Relaxed structures from a DFT study of these cases:
- an O vacancy with added F near the interface of amorphous HfO2 on amorphous InGaZnO4
- an O vacancy near the interface of amorphous HfO2 on amorphous InGaZnO4

They can include metastable forms and reference structures, such as a clean host or a free molecule. Learned potentials proposed many of the starting structures, and made any amorphous part.

A periodic cell (Ga20Hf40In20O159Zn20, charge +2), relaxed in HSE06:
259
Lattice="11 0 0 0 11 0 0 0 26.3517" pbc="T T T"
O 7.878 1.013 0.06
O 6.076 8.379 0.11
In 1.74 9.292 0.252
O 4.391 5.715 0.428
O 5.212 0.056 0.468
Ga 0.888 4.347 0.731
O 3.455 8.261 0.678
O 10.37 5.581 0.814
In 9.485 2.146 0.888
Zn 5.261 1.999 1.009
O 0.213 7.947 1.123
O 7.682 9.754 1.519
Zn 6.999 7.497 1.615
O 7.223 5.421 1.672
In 4.852 9.552 1.823
In 1.909 1.033 1.914
In 9.722 9.523 1.862
O 0.76 10.287 1.852
O 1.861 5.426 1.954
Zn 7.292 0.563 2.068
O 0.91 2.906 2.054
O 3.685 2.129 2.196
Ga 9.041 5.504 2.193
In 3.679 6.591 2.215
O 8.807 7.434 2.327
O 6.668 2.405 2.367
Ga 0.693 6.799 2.497
O 9.279 3.666 2.628
O 9.269 0.88 2.658
Zn 2.891 3.751 2.846
O 5.387 7.75 2.798
O 3.224 10.448 2.816
Zn 6.233 4.203 2.866
O 2.014 7.848 3.163
O 4.516 4.814 3.384
O 5.876 10.841 3.396
Ga 1.635 9.645 3.547
O 10.49 5.927 3.619
Zn 4.263 0.936 3.7
Zn 8.173 2.468 3.845
In 0.125 3.86 3.81
O 10.331 9.293 3.926
O 1.238 0.639 4.085
In 9.136 7.593 4.513
In 10.213 0.378 4.572
O 2.014 4.076 4.603
O 7.66 6.007 4.593
In 5.851 7.218 4.784
Ga 6.873 10.387 4.838
O 3.763 6.788 4.871
O 7.333 8.669 5.001
O 6.801 3.292 5.059
O 8.204 0.67 5.247
O 10.226 2.629 5.184
O 3.783 1.727 5.394
In 3.796 4.743 5.417
O 2.1 9.491 5.388
Ga 3.018 8.028 5.942
Ga 7.267 4.828 5.951
In 2.051 0.636 6.066
Zn 5.499 2.121 6.053
O 6.002 0.069 6.326
O 5.625 5.601 6.367
O 9.93 7.506 6.464
O 10.981 10.749 6.482
O 4.723 8.464 6.675
Zn 0.402 8.811 6.704
Ga 10.652 3.016 6.927
Ga 7.798 0.963 7.091
O 1.821 7.402 7.171
O 0.082 4.746 7.362
O 8.372 4.888 7.422
Ga 4.862 10.137 7.426
O 3.323 4.401 7.466
Zn 1.804 5.554 7.458
O 1.046 1.924 7.596
Ga 9.787 6.085 7.567
O 6.521 2.21 7.718
O 3.139 10.716 7.701
O 9.236 2.147 7.772
Zn 5.292 6.947 7.797
O 8.483 10.614 8.143
In 10.465 0.375 8.424
O 6.94 7.336 8.703
O 0.671 9.525 8.82
In 7.845 3.418 8.965
Ga 4.404 4.427 9.029
O 5.693 10.4 9.023
Zn 2.161 2.203 9.11
In 7.496 9.197 9.23
O 4.157 6.304 9.284
O 10.219 6.693 9.314
Ga 2.442 9.988 9.284
Zn 5.579 1.342 9.385
O 4.036 2.669 9.518
O 6.167 4.568 9.64
Ga 10.897 8.346 10.02
O 3.684 8.887 10.087
O 2.279 0.492 10.281
O 7.288 1.84 10.303
O 10.265 1.005 10.374
O 9.114 3.963 10.533
In 6.348 6.507 10.534
O 9.293 9.144 10.544
Ga 3.188 7.154 10.72
Ga 9.558 5.718 10.755
O 1.599 2.812 10.943
O 1.367 7.839 11.03
O 6.577 8.93 11.135
In 8.515 0.476 11.236
Ga 4.956 9.884 11.178
O 2.873 5.354 11.327
O 5.15 0.731 11.372
O 8.155 6.543 11.523
Zn 0.785 0.71 11.588
In 3.468 1.902 11.609
Ga 1.442 4.373 11.798
Zn 6.291 2.55 11.904
O 10.857 5.249 11.97
O 4.846 6.735 12.001
In 9.579 3.176 12.441
O 4.714 3.477 12.416
In 8.495 8.465 12.457
O 0.441 10.042 12.545
Ga 4.102 5.174 12.759
O 4.16 9.414 12.778
Ga 1.029 8.377 12.925
O 7.824 2.134 12.968
O 8.399 10.588 13.036
O 10.847 1.717 13.206
O 2.642 1.044 13.313
O 10.321 7.592 13.31
Zn 5.391 8.097 13.434
O 1.901 6.812 13.492
O 1.466 4.038 13.622
Zn 10.402 10.796 13.934
O 7.188 8.192 13.961
O 9.662 4.318 14.125
Hf 0.037 5.825 14.078
Zn 3.219 10.347 14.164
Hf 1.517 2.205 14.5
O 4.042 5.417 14.596
Hf 7.628 0.943 14.701
O 7.017 5.175 14.784
O 1.798 8.934 14.82
O 5.87 2.456 15.296
Zn 7.809 7.063 15.266
Hf 2.818 7.179 15.322
O 4.666 7.987 15.287
O 9.199 10.976 15.453
O 0.824 0.374 15.586
O 3.132 2.486 15.741
Hf 5.392 4.346 15.694
O 9.612 6.244 15.693
O 8.621 2.371 15.782
O 1.242 5.849 15.791
O 6.319 10.909 15.788
Hf 8.582 4.383 15.862
O 3.838 10.527 16.034
O 0.574 2.854 16.239
Hf 4.699 1.268 16.566
Hf 5.533 9.202 16.65
Hf 10.208 1.314 16.664
Hf 1.167 9.667 16.796
O 7.355 8.132 16.925
O 6.894 4.914 17.181
O 2.427 8.008 17.165
O 10.655 8.193 17.18
Hf 0.011 6.192 17.349
O 4.344 4.118 17.433
Hf 2.194 3.313 17.481
O 9.828 4.512 17.497
O 10.477 10.636 17.822
O 4.946 7.555 17.937
O 5.95 1.603 18.101
O 3.458 1.912 18.25
Hf 8.964 8.878 18.184
O 2.181 10.342 18.339
O 9.43 1.952 18.409
O 1.63 5.096 18.376
Hf 6.51 6.442 18.411
O 5.066 10.046 18.495
O 7.931 10.501 18.638
O 1.069 2.358 18.876
Hf 3.442 8.625 19.041
Hf 5.159 3.209 19.233
O 8.16 7.251 19.223
Hf 10.198 3.637 19.349
O 10.559 6.108 19.363
Hf 9.652 0.398 19.747
O 5.654 5.295 19.725
Hf 6.319 0.316 19.804
Hf 2.531 0.838 19.776
O 1.629 7.863 19.766
O 9.948 9.159 19.951
O 6.804 2.546 20.248
O 8.642 4.625 20.237
Hf 1.374 5.878 20.332
O 4.561 1.323 20.42
O 0.543 0.21 20.642
O 4.235 7.615 20.646
O 3.017 9.981 20.638
O 4.03 3.82 20.795
O 9.758 2.214 20.851
O 0.471 4.131 20.903
Hf 9.242 6.475 20.937
O 8.088 0.224 21.021
Hf 0.722 9.167 21.12
O 6.013 9.874 21.433
O 2.297 1.966 21.502
Hf 4.625 5.71 21.622
O 0.113 7.013 21.728
Hf 7.671 3.549 21.754
O 8.014 7.749 21.884
Hf 0.431 2.252 21.986
O 2.526 5.951 21.966
O 6.528 5.201 22.191
Hf 4.199 9.207 22.259
Hf 4.162 2.336 22.363
Hf 7.916 9.722 22.401
O 2.075 8.683 22.603
O 10.111 9.551 22.58
O 8.927 5.366 22.721
O 4.074 0.21 22.856
O 6.221 2.471 22.9
O 5.104 7.344 23.072
O 4.165 4.288 23.22
O 8.777 2.815 23.326
Hf 1.546 6.947 23.45
O 0.622 0.798 23.507
Hf 7.225 6.67 23.526
O 0.459 3.381 23.627
O 8.512 0.04 24.031
O 7.228 8.716 24.089
O 3.301 2.103 24.339
Hf 9.71 4.37 24.402
Hf 10.402 10.401 24.417
O 0.095 6.004 24.548
O 3.987 9.232 24.496
O 6.131 0.293 24.568
Hf 7.323 1.967 24.579
O 2.965 6.332 24.693
Hf 4.142 0.208 24.877
O 5.908 5.815 24.882
O 0.628 8.609 24.907
Hf 1.229 2.024 25.069
O 8.553 6.285 25.113
Hf 4.002 4.337 25.191
Hf 4.6 7.4 25.331
O 8.253 3.565 25.657
O 5.576 3.076 25.763
Hf 10.174 7.251 25.838
Hf 7.278 9.993 25.778
O 9.298 9.191 25.883
O 10.792 0.765 25.958
O 10.757 3.286 25.995
O 2.266 3.683 26.026
O 2.39 0.351 26.127
Zn 6.828 4.77 26.25

A periodic cell (Ga20Hf40In20O159Zn20, charge +2), relaxed in HSE06:
259
Lattice="11 0 0 0 11 0 0 0 26.3517" pbc="T T T"
O 7.892 0.999 0.062
O 6.072 8.352 0.118
In 1.739 9.271 0.267
O 4.394 5.678 0.408
O 5.21 0.041 0.468
Ga 0.887 4.316 0.739
O 3.456 8.233 0.658
O 10.36 5.549 0.795
In 9.502 2.124 0.897
Zn 5.24 1.986 1.015
O 0.206 7.911 1.135
O 7.679 9.74 1.52
Zn 6.975 7.453 1.619
O 7.202 5.389 1.681
In 4.852 9.529 1.817
In 1.896 1.015 1.916
In 9.716 9.481 1.87
O 0.757 10.258 1.865
O 1.85 5.389 1.979
Zn 7.28 0.549 2.067
O 0.88 2.875 2.059
O 3.667 2.123 2.212
Ga 9.032 5.477 2.178
In 3.667 6.554 2.18
O 8.783 7.402 2.328
O 6.646 2.393 2.356
Ga 0.693 6.78 2.52
O 9.274 3.648 2.623
O 9.252 0.877 2.678
O 5.35 7.715 2.797
O 3.225 10.433 2.809
Zn 2.913 3.737 2.922
Zn 6.206 4.179 2.907
O 2.029 7.828 3.152
O 5.866 10.82 3.398
O 4.506 4.837 3.456
O 10.477 5.905 3.621
Ga 1.662 9.622 3.565
Zn 4.254 0.916 3.71
Zn 8.177 2.429 3.828
In 0.113 3.839 3.82
O 10.287 9.262 3.937
O 1.226 0.594 4.097
In 9.088 7.566 4.513
In 10.196 0.341 4.59
O 7.619 5.972 4.594
O 1.999 4.042 4.653
In 5.788 7.157 4.774
Ga 6.851 10.352 4.849
O 6.799 3.24 5.034
O 3.706 6.768 4.982
O 7.27 8.62 5
O 10.215 2.6 5.189
O 8.189 0.621 5.267
O 3.752 1.724 5.397
O 2.099 9.464 5.414
In 3.723 4.739 5.549
Ga 7.236 4.772 5.929
Zn 5.476 2.098 6.047
In 2.027 0.61 6.084
Ga 3.007 8.027 6.061
O 5.973 0.056 6.326
O 5.598 5.526 6.385
O 9.885 7.489 6.462
O 10.961 10.736 6.511
O 4.729 8.439 6.743
Zn 0.347 8.803 6.726
Ga 10.623 2.988 6.939
Ga 7.756 0.937 7.108
O 0.007 4.739 7.339
O 1.771 7.435 7.273
O 8.287 4.881 7.441
Ga 4.876 10.118 7.47
O 1.019 1.906 7.62
Zn 1.704 5.58 7.561
Ga 9.712 6.078 7.575
O 6.478 2.212 7.712
O 3.243 4.471 7.671
O 3.149 10.724 7.717
O 9.194 2.135 7.781
Zn 5.443 6.917 7.786
O 8.453 10.581 8.15
In 10.397 0.373 8.469
O 7.064 7.237 8.759
O 0.623 9.552 8.858
In 7.767 3.447 8.958
O 5.756 10.381 9.031
Zn 2.182 2.163 9.106
O 4.352 6.419 9.327
O 10.237 6.67 9.3
In 7.521 9.137 9.274
Ga 2.406 10 9.282
Zn 5.519 1.325 9.423
Ga 4.225 4.522 9.358
O 4.001 2.681 9.66
Ga 10.89 8.324 10.037
O 6.074 4.48 10.075
O 3.667 8.927 10.067
O 2.26 0.478 10.3
O 7.145 1.971 10.296
O 10.08 0.98 10.435
O 9.128 3.968 10.474
O 9.276 9.041 10.586
Ga 9.507 5.732 10.727
In 6.273 6.561 10.65
Ga 3.212 7.199 10.685
O 1.51 2.707 10.915
O 2.84 5.24 10.944
O 1.398 7.846 11.016
O 6.477 8.775 11.142
Ga 4.914 9.844 11.21
In 8.264 0.613 11.302
O 5.121 0.659 11.344
Zn 0.702 0.73 11.506
Ga 1.375 4.343 11.554
O 8.134 6.495 11.581
In 3.512 1.88 11.683
Zn 6.318 3.135 11.794
O 10.875 5.279 11.903
O 4.592 6.731 12.045
In 9.601 3.169 12.377
In 8.489 8.435 12.501
O 0.473 10.075 12.52
O 4.599 3.625 12.719
O 7.812 2.201 12.831
O 4.155 9.396 12.83
Ga 3.583 5.297 12.858
Ga 1.133 8.424 12.896
O 8.086 10.532 12.987
O 10.923 1.778 13.188
O 10.417 7.637 13.264
O 2.7 1.057 13.392
O 1.779 4.122 13.395
O 2.045 6.787 13.396
Zn 5.383 8.039 13.464
Hf 0.09 5.885 14.001
O 7.201 7.879 13.956
Zn 10.611 10.825 13.995
O 9.842 4.287 14.076
Zn 3.313 10.373 14.238
Hf 1.563 2.307 14.415
O 6.973 4.53 14.513
Hf 7.557 0.889 14.588
O 3.994 5.549 14.672
O 5.722 2.001 14.839
O 1.799 8.921 14.79
Hf 5.21 3.955 15.049
O 4.663 8.137 15.305
O 9.246 10.996 15.313
Hf 2.879 7.229 15.36
Zn 7.866 7.182 15.524
O 0.862 0.385 15.594
O 9.685 6.26 15.57
O 8.529 2.346 15.739
O 3.149 2.7 15.699
Hf 8.579 4.378 15.695
O 1.266 5.877 15.725
O 6.436 10.875 15.901
O 0.539 2.828 16.132
O 3.854 10.647 16.113
Hf 10.144 1.318 16.607
Hf 4.815 1.359 16.561
Hf 5.51 9.29 16.729
O 7.362 5.646 16.812
Hf 1.155 9.692 16.807
O 5.188 3.663 17.025
O 7.372 8.379 17.018
O 2.43 8.043 17.177
O 10.65 8.185 17.168
Hf 10.991 6.172 17.262
O 9.889 4.449 17.397
Hf 2.038 3.266 17.455
O 10.449 10.643 17.782
O 4.928 7.566 17.906
O 5.993 1.431 18.147
Hf 9.005 8.925 18.221
O 3.486 2.089 18.257
O 1.705 5.078 18.307
Hf 6.567 6.54 18.341
O 2.173 10.372 18.345
O 9.393 1.951 18.38
O 5.05 9.989 18.633
O 7.972 10.535 18.726
O 0.999 2.28 18.796
Hf 5.276 3.156 19.142
Hf 3.449 8.604 19.055
Hf 10.128 3.656 19.302
O 10.555 6.057 19.295
O 8.18 7.318 19.27
O 5.718 5.199 19.48
Hf 9.649 0.432 19.763
Hf 2.571 0.844 19.765
O 1.625 7.858 19.766
Hf 6.338 0.26 19.875
O 10.01 9.213 19.972
O 6.84 2.483 20.242
O 8.6 4.623 20.188
Hf 1.372 5.871 20.284
O 4.564 1.278 20.42
O 4.253 7.559 20.622
O 0.561 0.256 20.661
O 4.145 3.803 20.741
O 2.984 9.966 20.661
O 0.473 4.105 20.816
O 9.726 2.249 20.853
Hf 9.249 6.45 20.917
O 8.125 0.215 21.096
Hf 0.756 9.195 21.127
O 2.313 2.014 21.457
O 6.04 9.826 21.486
Hf 4.637 5.663 21.565
O 0.118 6.966 21.692
Hf 7.703 3.509 21.75
O 2.526 5.897 21.918
O 8.073 7.725 21.914
Hf 0.437 2.252 21.959
O 6.542 5.203 22.102
Hf 4.186 2.328 22.329
Hf 4.209 9.187 22.279
Hf 7.957 9.695 22.436
O 2.095 8.633 22.612
O 10.158 9.526 22.602
O 8.929 5.296 22.685
O 4.074 0.198 22.851
O 6.239 2.471 22.89
O 5.108 7.316 23.063
O 4.176 4.278 23.18
O 8.785 2.777 23.345
Hf 1.556 6.889 23.412
O 0.63 0.794 23.495
Hf 7.221 6.641 23.506
O 0.468 3.376 23.601
O 7.225 8.677 24.104
O 8.531 10.99 24.061
O 3.315 2.108 24.322
Hf 9.708 4.355 24.405
Hf 10.431 10.381 24.434
O 0.103 5.985 24.533
O 4.019 9.222 24.485
O 6.143 0.28 24.568
Hf 7.323 1.959 24.596
O 2.979 6.298 24.665
Hf 4.152 0.203 24.873
O 5.914 5.776 24.864
O 0.638 8.593 24.921
Hf 1.237 2.015 25.052
O 8.57 6.263 25.073
Hf 3.997 4.307 25.158
Hf 4.61 7.375 25.31
O 8.246 3.56 25.661
O 5.57 3.045 25.752
Hf 10.184 7.228 25.829
Hf 7.289 9.97 25.781
O 9.306 9.164 25.896
O 10.817 0.75 25.965
O 10.759 3.263 25.98
O 2.265 3.672 26.019
O 2.401 0.338 26.121
Zn 6.801 4.737 26.264

A periodic cell (Ga20Hf40In20O159Zn20, charge +1, net moment 1 μB), relaxed in HSE06:
259
Lattice="11 0 0 0 11 0 0 0 26.3517" pbc="T T T"
O 7.809 1.06 0.041
O 6.019 8.418 0.13
In 1.694 9.326 0.24
O 5.152 0.075 0.445
O 4.338 5.726 0.431
Ga 0.855 4.346 0.73
O 3.4 8.276 0.662
In 9.444 2.188 0.85
O 10.381 5.625 0.881
Zn 5.226 2.014 0.993
O 0.18 7.985 1.127
O 7.643 9.792 1.52
Zn 6.952 7.492 1.608
O 7.16 5.423 1.711
In 4.829 9.554 1.8
In 1.864 1.043 1.906
In 9.685 9.557 1.874
O 0.727 10.299 1.852
O 0.827 2.88 2.014
O 1.824 5.384 1.999
Zn 7.258 0.588 2.091
O 3.646 2.138 2.194
Ga 8.986 5.52 2.204
In 3.618 6.592 2.205
O 6.625 2.418 2.319
O 8.762 7.451 2.315
Ga 0.632 6.785 2.471
O 9.254 0.902 2.634
O 9.25 3.681 2.591
O 5.32 7.742 2.787
O 3.2 10.437 2.786
Zn 2.938 3.758 2.913
Zn 6.19 4.186 2.946
O 1.975 7.822 3.142
O 5.84 10.831 3.397
O 4.487 4.875 3.476
O 10.444 5.934 3.633
Ga 1.652 9.619 3.565
Zn 4.215 0.913 3.687
Zn 8.206 2.447 3.798
In 0.111 3.875 3.769
O 10.272 9.291 3.926
O 1.245 0.577 4.089
In 9.096 7.589 4.532
In 10.212 0.367 4.575
O 1.993 3.987 4.623
O 7.61 5.989 4.562
In 5.779 7.126 4.734
Ga 6.827 10.332 4.839
O 6.801 3.278 4.936
O 3.703 6.783 4.988
O 7.255 8.604 4.979
O 10.223 2.637 5.14
O 8.176 0.622 5.187
O 3.772 1.681 5.4
O 2.139 9.429 5.419
In 3.61 4.794 5.588
Zn 5.525 2.081 5.939
Ga 7.266 4.771 5.897
In 2.064 0.562 6.087
Ga 3.022 7.996 6.132
O 5.975 0.015 6.337
O 5.608 5.481 6.399
O 9.961 7.459 6.451
O 0.021 10.72 6.461
O 4.757 8.414 6.766
Zn 0.405 8.765 6.753
Ga 10.721 3.036 6.876
Ga 7.836 0.909 7.04
O 8.458 4.826 7.287
O 0.212 4.728 7.429
O 1.839 7.388 7.356
O 1.114 1.932 7.515
Ga 9.871 6.019 7.544
Ga 4.863 10.096 7.479
O 6.579 2.224 7.553
O 9.32 2.064 7.663
O 3.256 4.398 7.704
Zn 5.627 6.948 7.738
O 3.142 10.684 7.784
O 8.54 10.469 7.933
Zn 1.792 5.708 8.296
In 10.446 0.327 8.387
Zn 2.337 2.765 8.688
O 7.228 7.351 8.696
In 7.948 3.348 8.842
O 0.647 9.458 8.785
Ga 4.646 4.375 9.046
O 5.722 10.351 9.068
Zn 5.685 1.352 9.25
O 4.612 6.265 9.291
O 10.322 6.609 9.338
In 7.621 9.278 9.297
Ga 2.387 9.954 9.346
O 4.157 2.581 9.427
O 6.38 4.466 9.63
O 7.539 1.567 9.893
Ga 10.901 8.27 10.015
O 3.699 8.807 10.018
O 9.526 3.843 10.065
O 2.153 5.898 10.307
O 10.422 0.733 10.367
In 6.552 6.503 10.492
O 2.259 0.24 10.615
O 1.663 3.059 10.594
Ga 3.507 7.073 10.6
O 9.277 8.897 10.574
Ga 9.761 5.525 10.757
Ga 5.003 9.809 11.03
O 6.601 8.788 11.118
In 10.713 2.597 11.162
O 5.19 0.686 11.3
O 1.19 8.546 11.276
In 3.4 1.849 11.425
O 8.166 5.835 11.608
Zn 0.617 10.771 11.586
Ga 1.931 4.624 11.7
In 7.203 1.129 11.768
O 3.757 3.99 11.877
O 0.036 4.982 11.933
O 4.863 6.666 11.939
In 8.783 8.808 12.579
O 4.39 9.41 12.728
Zn 7.888 4.413 12.943
Ga 4.838 5.034 12.873
O 10.915 1.654 12.986
O 10.653 9.822 13.023
Ga 0.888 8.258 13.094
O 7.223 2.605 13.173
O 2.788 1.115 13.303
O 2.009 6.597 13.346
O 7.912 10.934 13.255
O 10.355 7.239 13.365
Zn 5.672 8.193 13.417
O 1.524 3.928 13.516
O 7.494 7.874 13.783
Zn 9.865 0.311 13.935
Hf 0.159 5.5 14.048
Zn 3.412 10.366 14.005
O 9.365 4.543 14.158
Hf 1.423 2.134 14.348
O 1.924 8.788 14.607
O 4.402 5.376 14.659
Hf 7.153 1.326 14.887
Hf 3.021 6.987 15.114
O 5.275 2.326 15.219
O 4.768 8.101 15.231
Zn 8.353 7.173 15.319
O 0.717 0.316 15.549
O 8.941 0.757 15.588
Hf 5.844 4.242 15.669
O 0.014 2.921 15.787
O 7.602 3.098 15.783
O 1.548 5.644 15.797
O 5.991 10.94 15.817
O 2.716 2.523 15.916
O 3.381 10.583 15.944
O 7.216 5.688 16.036
O 10.028 6.203 15.961
Hf 9.143 4.352 16.259
Hf 1.489 9.685 16.531
Hf 4.323 1.241 16.623
O 7.671 8.502 16.676
Hf 5.762 9.092 16.698
Hf 10.401 1.25 16.868
O 2.466 7.806 17.024
O 10.848 8.386 17.115
Hf 1.727 3.467 17.413
O 5.272 4.363 17.481
Hf 0.593 6.516 17.45
O 10.834 4.401 17.614
O 5.192 7.473 17.912
O 10.311 10.637 18.024
O 5.698 1.519 18.077
O 8.272 4.664 18.058
Hf 9.055 8.903 18.177
O 2.254 10.324 18.238
O 0.906 1.908 18.344
O 9.252 2.12 18.307
O 3.32 2.369 18.344
Hf 6.676 6.064 18.273
O 2.07 5.24 18.521
O 5.012 9.964 18.465
O 7.869 10.46 18.734
Hf 3.517 8.519 18.997
O 8.068 7.281 19.082
Hf 5.088 3.214 19.237
Hf 9.766 3.928 19.332
O 10.544 6.134 19.306
O 1.593 7.808 19.597
Hf 9.46 0.581 19.722
Hf 2.43 0.843 19.674
Hf 6.193 0.273 19.793
O 5.765 5.255 19.815
O 9.915 8.811 20.044
O 6.736 2.492 20.189
O 4.425 1.28 20.381
Hf 1.349 5.812 20.371
O 0.373 0.234 20.567
O 8.561 4.886 20.583
O 4.178 7.61 20.637
O 2.881 9.947 20.563
O 0.443 4.037 20.659
O 9.572 2.355 20.806
O 4.036 3.841 20.846
Hf 9.216 6.817 20.89
Hf 0.722 9.151 21.022
O 7.984 0.279 21.055
O 2.164 1.994 21.367
O 5.891 9.924 21.424
Hf 7.473 3.556 21.732
Hf 4.613 5.722 21.657
O 0.139 7.05 21.726
O 7.805 7.856 21.845
Hf 0.299 2.292 21.899
O 2.492 5.964 21.996
Hf 4.035 2.335 22.34
O 6.465 5.203 22.34
Hf 4.101 9.224 22.252
Hf 7.813 9.799 22.43
O 2.009 8.718 22.572
O 9.995 9.572 22.565
O 3.95 0.216 22.833
O 6.077 2.439 22.864
O 8.942 5.727 22.89
O 5.019 7.397 23.076
O 4.086 4.302 23.238
O 8.611 2.963 23.291
O 0.523 0.853 23.443
O 0.336 3.434 23.528
Hf 1.484 6.993 23.466
Hf 7.224 6.729 23.564
O 8.455 0.112 24.035
O 7.194 8.763 24.129
O 3.185 2.102 24.285
Hf 9.626 4.467 24.376
Hf 10.338 10.431 24.377
O 6.063 0.314 24.541
O 3.907 9.266 24.491
Hf 7.21 2.029 24.588
O 0.06 6.048 24.601
O 2.912 6.369 24.703
Hf 4.067 0.237 24.863
O 5.862 5.875 24.899
O 0.581 8.648 24.888
Hf 1.14 2.074 25.007
Hf 3.954 4.378 25.199
O 8.463 6.327 25.29
Hf 4.545 7.44 25.323
O 5.515 3.069 25.712
O 8.199 3.6 25.657
Hf 7.231 10.047 25.793
O 10.732 0.823 25.912
O 10.706 3.358 25.944
Hf 10.123 7.295 25.874
O 9.263 9.249 25.886
O 2.216 3.7 25.993
O 2.325 0.388 26.107
Zn 6.824 4.857 26.255
